Relaxed surfaces of MoNi3 (Pmmn)

Miller indices refer to the conventional cell with roughly a = 4.2 Å, b = 5.0 Å, c = 4.4 Å. A slab's termination, or an adsorbate's site, needn't be the most stable one. Unless it was free, the lattice is the bulk crystal's, which may come from another functional.

A (001) slab (4 Mo and 12 Ni atoms), relaxed in RPBE:
16
Lattice="4.267 0 0 0 5.0673 0 0 0 22.1349" pbc="T T F"
Ni 2.133 1.261 7.394
Ni 2.133 3.807 7.394
Ni 0 2.534 8.03
Mo 0 0 8.113
Mo 2.133 2.534 9.493
Ni 2.133 0 9.637
Ni 0 1.263 10.317
Ni 0 3.804 10.317
Ni 2.133 1.27 11.817
Ni 2.133 3.797 11.817
Ni 0 2.534 12.498
Mo 0 0 12.642
Mo 2.133 2.534 14.022
Ni 2.133 0 14.105
Ni 0 1.273 14.741
Ni 0 3.794 14.741

A (001) slab with H added as an adsorbate (1 H, 8 Mo and 24 Ni atoms), relaxed in RPBE with the first 16 atoms held:
33
Lattice="4.267 5.0673 0 -4.267 5.0673 0 0 0 22.1349" pbc="T T F"
Ni -2.133 3.807 6.144
Ni 2.133 3.807 6.144
Ni -2.133 6.328 6.144
Ni 2.133 6.328 6.144
Ni 0 2.534 6.78
Ni 0 7.601 6.78
Mo 0 0 6.863
Mo 0 5.067 6.863
Mo -2.133 2.534 8.243
Mo 2.133 2.534 8.243
Ni -2.133 5.067 8.387
Ni 2.133 5.067 8.387
Ni 0 1.263 9.067
Ni 0 3.804 9.067
Ni 0 6.33 9.067
Ni 0 8.871 9.067
Ni -2.129 3.798 10.567
Ni 2.132 3.799 10.562
Ni -2.135 6.335 10.562
Ni 2.138 6.337 10.567
Ni -0.002 7.601 11.248
Ni 0.005 2.534 11.255
Mo 0.003 5.076 11.389
Mo 0.003 10.126 11.389
Mo -2.115 2.534 12.795
Ni -2.149 5.08 12.839
Ni 2.118 5.055 12.839
Mo -2.11 7.601 12.768
Ni 0.026 1.274 13.533
Ni 0.026 3.793 13.533
Ni 0.015 6.346 13.493
Ni 0.015 8.856 13.493
H -0.852 2.534 14.323

A (001) slab with H added as an adsorbate (1 H, 8 Mo and 24 Ni atoms), relaxed in RPBE with the first 16 atoms held:
33
Lattice="4.267 5.0673 0 -4.267 5.0673 0 0 0 22.1349" pbc="T T F"
Ni -2.133 3.807 6.144
Ni 2.133 3.807 6.144
Ni -2.133 6.328 6.144
Ni 2.133 6.328 6.144
Ni 0 2.534 6.78
Ni 0 7.601 6.78
Mo 0 0 6.863
Mo 0 5.067 6.863
Mo -2.133 2.534 8.243
Mo 2.133 2.534 8.243
Ni -2.133 5.067 8.387
Ni 2.133 5.067 8.387
Ni 0 1.263 9.067
Ni 0 3.804 9.067
Ni 0 6.33 9.067
Ni 0 8.871 9.067
Ni -2.128 3.803 10.578
Ni 2.136 3.793 10.562
Ni -2.128 6.331 10.578
Ni 2.136 6.341 10.562
Ni 0.011 2.526 11.259
Ni 0.011 7.608 11.259
Mo 0.006 5.067 11.392
Mo 4.26 5.067 11.356
Mo -2.108 2.509 12.765
Ni 2.148 5.067 12.835
Mo -2.108 7.625 12.765
Ni -2.139 5.067 12.883
Ni 0.035 1.266 13.493
Ni 0.022 3.789 13.486
Ni 0.022 6.346 13.486
Ni 0.035 8.869 13.493
H -3.293 5.067 14.204

A (001) slab with H added as an adsorbate (1 H, 8 Mo and 24 Ni atoms), relaxed in RPBE with the first 16 atoms held:
33
Lattice="4.267 5.0673 0 -4.267 5.0673 0 0 0 22.1349" pbc="T T F"
Ni -2.133 3.807 6.144
Ni 2.133 3.807 6.144
Ni -2.133 6.328 6.144
Ni 2.133 6.328 6.144
Ni 0 2.534 6.78
Ni 0 7.601 6.78
Mo 0 0 6.863
Mo 0 5.067 6.863
Mo -2.133 2.534 8.243
Mo 2.133 2.534 8.243
Ni -2.133 5.067 8.387
Ni 2.133 5.067 8.387
Ni 0 1.263 9.067
Ni 0 3.804 9.067
Ni 0 6.33 9.067
Ni 0 8.871 9.067
Ni -2.134 3.811 10.587
Ni 2.133 3.797 10.561
Ni -2.136 6.339 10.578
Ni 2.13 6.344 10.561
Ni -0.01 2.531 11.246
Ni -0.003 7.596 11.255
Mo 0.01 5.059 11.368
Mo 4.256 5.062 11.389
Mo 2.107 2.561 12.781
Mo 2.132 7.588 12.769
Ni -2.133 5.051 12.869
Ni 2.109 5.071 12.853
Ni -0.028 1.272 13.496
Ni 0.015 3.779 13.492
Ni 0.003 6.331 13.501
Ni -0.018 8.859 13.482
H -1.602 6.173 14.045

A (001) slab with H added as an adsorbate (1 H, 8 Mo and 24 Ni atoms), relaxed in RPBE with the first 16 atoms held:
33
Lattice="4.267 5.0673 0 -4.267 5.0673 0 0 0 22.1349" pbc="T T F"
Ni -2.133 3.807 6.144
Ni 2.133 3.807 6.144
Ni -2.133 6.328 6.144
Ni 2.133 6.328 6.144
Ni 0 2.534 6.78
Ni 0 7.601 6.78
Mo 0 0 6.863
Mo 0 5.067 6.863
Mo -2.133 2.534 8.243
Mo 2.133 2.534 8.243
Ni -2.133 5.067 8.387
Ni 2.133 5.067 8.387
Ni 0 1.263 9.067
Ni 0 3.804 9.067
Ni 0 6.33 9.067
Ni 0 8.871 9.067
Ni -2.133 3.808 10.585
Ni 2.133 3.788 10.569
Ni -2.133 6.327 10.585
Ni 2.133 6.346 10.569
Ni 0 2.534 11.253
Ni 0 7.601 11.253
Mo 0.021 5.067 11.374
Mo 4.246 5.067 11.374
Mo 2.133 2.563 12.773
Ni -2.133 5.067 12.84
Mo 2.133 7.572 12.773
Ni 2.133 5.067 12.852
Ni 0 1.272 13.494
Ni 0 3.795 13.494
Ni 0 6.34 13.494
Ni 0 8.862 13.494
H -2.133 5.067 14.342

A (001) slab with N added as an adsorbate (8 Mo, 1 N and 24 Ni atoms), relaxed in RPBE with the first 16 atoms held:
33
Lattice="4.267 5.0673 0 -4.267 5.0673 0 0 0 22.1349" pbc="T T F"
Ni -2.133 3.807 6.144
Ni 2.133 3.807 6.144
Ni -2.133 6.328 6.144
Ni 2.133 6.328 6.144
Ni 0 2.534 6.78
Ni 0 7.601 6.78
Mo 0 0 6.863
Mo 0 5.067 6.863
Mo -2.133 2.534 8.243
Mo 2.133 2.534 8.243
Ni -2.133 5.067 8.387
Ni 2.133 5.067 8.387
Ni 0 1.263 9.067
Ni 0 3.804 9.067
Ni 0 6.33 9.067
Ni 0 8.871 9.067
Ni -2.12 3.801 10.558
Ni 2.127 3.798 10.567
Ni -2.14 6.337 10.567
Ni 2.147 6.333 10.558
Ni 0.031 7.601 11.206
Ni 0 2.534 11.259
Mo -4.259 5.065 11.388
Mo 0.008 5.07 11.388
Mo 2.066 7.601 12.727
Ni -2.093 5.055 12.81
Ni 2.174 5.079 12.81
Mo -2.091 7.601 12.9
Ni 0.011 6.342 13.512
Ni 0.011 8.86 13.512
Ni -0.103 1.277 13.609
Ni -0.103 3.79 13.608
N 1.032 2.534 14.348

A (001) slab with N added as an adsorbate (8 Mo, 1 N and 24 Ni atoms), relaxed in RPBE with the first 16 atoms held:
33
Lattice="4.267 5.0673 0 -4.267 5.0673 0 0 0 22.1349" pbc="T T F"
Ni -2.133 3.807 6.144
Ni 2.133 3.807 6.144
Ni -2.133 6.328 6.144
Ni 2.133 6.328 6.144
Ni 0 2.534 6.78
Ni 0 7.601 6.78
Mo 0 0 6.863
Mo 0 5.067 6.863
Mo -2.133 2.534 8.243
Mo 2.133 2.534 8.243
Ni -2.133 5.067 8.387
Ni 2.133 5.067 8.387
Ni 0 1.263 9.067
Ni 0 3.804 9.067
Ni 0 6.33 9.067
Ni 0 8.871 9.067
Ni 2.133 6.311 10.519
Ni -2.133 3.8 10.568
Ni 2.138 3.788 10.568
Ni -2.128 6.335 10.592
Ni -0.001 2.551 11.26
Ni 0.02 7.619 11.263
Mo -0.018 0.021 11.362
Mo 0.012 5.084 11.374
Mo 2.142 2.579 12.763
Mo 2.156 7.562 12.842
Ni 2.149 5.048 12.879
Ni -2.13 5.163 12.896
Ni -0.021 1.304 13.486
Ni -0.001 3.829 13.529
Ni 0.028 6.354 13.479
Ni 0.039 8.937 13.556
N -2.35 3.776 14.149
